Relaxed structures: Im-3m Na(100) on P4/mmm Ba2Nb5O9(001)

1 cell of Na(100) on 1 of Ba2Nb5O9(001), with [010] along [100]; the film is strained by −0.4% and −0.4% in the plane and +1.0% along its normal. The learned potential PET-MAD placed the film on the substrate, for up to three pairs of terminations. DFT then relaxed up to 6 Å on each side of the interface, with the rest of the substrate held and the rest of the film rigid, and the same atoms of each slab alone.

The interface (Ba2Na6Nb5O9), relaxed in r2SCAN+rVV10:
22
Lattice="4.1681 0 0 0 4.1681 0 0 0 35.84" pbc="T T F"
O 2.078 2.077 6.843
Ba 0.007 4.166 6.975
Nb 2.084 2.082 8.821
O 4.167 2.082 8.804
O 2.086 4.165 8.804
O 2.082 2.081 10.794
Ba 0.001 4.167 10.944
O 0 2.083 12.818
O 2.084 4.167 12.818
Nb 2.084 2.083 12.928
Nb 0.001 2.083 14.937
O 0 4.167 14.919
Nb 2.084 4.166 14.936
Nb 2.084 2.084 16.948
O 2.084 0 17.042
O 0 2.084 17.042
Na 0.001 0 18.329
Na 2.092 2.086 20.648
Na 0.01 0.003 22.845
Na 2.095 2.087 25.104
Na 0.002 4.161 27.201
Na 2.087 2.081 29.327

The strained slab of Im-3m Na(100) alone (Na6), relaxed in r2SCAN+rVV10:
6
Lattice="4.1681 0 0 0 4.1681 0 0 0 24" pbc="T T F"
Na 0.019 0.005 6.543
Na 2.1 2.088 8.688
Na 0.011 0.005 10.863
Na 2.094 2.089 13.062
Na 0.001 4.163 15.159
Na 2.086 2.083 17.285

The interface (Ba2Na6Nb5O9), relaxed in r2SCAN+rVV10:
22
Lattice="4.1681 0 0 0 4.1681 0 0 0 36" pbc="T T F"
O 2.082 0.002 6.572
O 0.001 2.089 6.574
Nb 2.091 2.091 6.689
Nb 0.001 2.083 8.629
Nb 2.087 4.161 8.629
O 0.002 4.167 8.736
Nb 2.086 2.085 10.688
O 2.084 0 10.799
O 0 2.084 10.799
Ba 0.002 0 12.671
O 2.086 2.085 12.811
O 0.003 2.083 14.788
Nb 2.088 2.083 14.782
O 2.087 4.167 14.788
Ba 0.006 4.167 16.644
O 2.085 2.083 16.746
Na 2.088 2.078 19.123
Na 0.008 4.156 21.187
Na 2.093 2.064 23.367
Na 0.009 4.144 25.551
Na 2.085 2.049 27.648
Na 0.002 4.137 29.775
